Relaxed crystal structures

YIn5(BO3)6 (P-3), relaxed in r2SCAN:
{"group": "P-3", "cell": {"a": 4.861, "c": 15.717}, "sites": [["Y", "1a", 0, 0, 0], ["In", "1b", 0, 0, 0.5], ["In", "2d", "1/3", "2/3", 0.1728], ["In", "2d", "1/3", "2/3", 0.6637], ["B", "2d", "1/3", "2/3", 0.9086], ["B", "2c", 0, 0, 0.2544], ["B", "2d", "1/3", "2/3", 0.4182], ["O", "6g", 0.3893, 0.344, 0.0894], ["O", "6g", 0.284, 0.0013, 0.2543], ["O", "6g", 0.0499, 0.6668, 0.4181]]}

LaIn5(BO3)6 (P-3), relaxed in r2SCAN:
{"group": "P-3", "cell": {"a": 4.887, "c": 15.994}, "sites": [["La", "1a", 0, 0, 0], ["In", "1b", 0, 0, 0.5], ["In", "2d", "1/3", "2/3", 0.1811], ["In", "2d", "1/3", "2/3", 0.6598], ["B", "2d", "1/3", "2/3", 0.8994], ["B", "2c", 0, 0, 0.2602], ["B", "2d", "1/3", "2/3", 0.4201], ["O", "6g", 0.4021, 0.363, 0.0974], ["O", "6g", 0.2835, 0.003, 0.26], ["O", "6g", 0.0512, 0.6669, 0.4201]]}

MgInBO4 (Pnma), relaxed in r2SCAN:
{"group": "Pnma", "cell": {"a": 10.249, "b": 6, "c": 4.562}, "sites": [["Mg", "4a", 0, 0, 0], ["In", "4c", 0.2796, 0.25, 0.9773], ["B", "4c", 0.088, 0.25, 0.4172], ["O", "4c", 0.0895, 0.25, 0.7308], ["O", "4c", 0.4553, 0.25, 0.2225], ["O", "8d", 0.1574, 0.0515, 0.2743]]}
